Relaxed point defects in NaLiS (P4/nmm)

Each is one defect in a periodic cell, named by the atoms that it adds and removes. Nearby atoms may have rearranged, and its site needn't be the most stable one. Unless it was free, the lattice is the bulk crystal's, which may come from another functional.

One S vacancy (Li20Na20S19), relaxed in r2SCAN:
59
Lattice="4.0111 8.0222 -6.4953 4.0111 8.0222 6.4953 8.0222 -4.0111 6.4953" pbc="T T T"
Na 5.014 9.025 -4.095
Na 7.057 6.983 -2.288
Na 7.056 11.068 -2.288
S 5.016 5.014 -1.409
S 9.031 5.011 -1.41
Li 2.997 1.003 0.009
Li 5.013 3.008 0.001
Li 9.026 3.009 0.001
Li 3.008 5.011 -0.001
Li 7.023 5.012 0.001
Li 11.042 5.013 0.009
Li 5.014 7.01 0.007
Li 9.027 7.019 -0.001
Li 7.029 9.026 0.007
Li 9.027 11.034 0.001
Li 7.019 13.038 -0.001
S 3.012 3.013 1.407
S 7.019 3.008 1.41
S 11.027 3.004 1.407
S 7.02 7.02 1.402
S 11.026 7.023 1.407
S 7.018 11.031 1.402
S 11.03 11.03 1.41
Na 5.003 1.004 2.281
Na 9.018 0.999 2.275
Na 5.021 5.017 2.275
Na 9.036 5.013 2.281
Na 5.014 9.025 2.272
Na 9.021 9.032 2.275
Na 9.026 13.047 2.281
Na 7.024 -1.006 4.217
Na 7.019 3.008 4.215
Na 10.994 2.97 4.207
Na 7.015 7.023 4.217
Na 10.992 7.056 4.207
Na 7.016 11.026 4.217
Na 11.03 11.03 4.215
S 5.013 1.005 5.086
S 9.022 0.997 5.085
S 5.017 5.02 5.085
S 9.026 5.012 5.086
S 5.014 9.025 5.08
S 9.019 9.028 5.085
S 13.034 9.024 5.086
Li 9.024 -1.014 6.505
Li 7.02 1.002 6.496
Li 9.023 3.005 6.496
Li 7.019 5.015 6.496
Li 11.021 5.013 6.503
Li 5.014 7.031 6.505
Li 9.023 7.019 6.495
Li 13.035 7.029 6.503
Li 11.027 9.027 6.496
S 11.031 3.008 7.898
S 7.024 7.016 7.902
S 11.03 7.018 7.898
Na 9.024 0.992 8.776
Na 9.028 5.007 8.77
Na 11.034 3.013 10.713
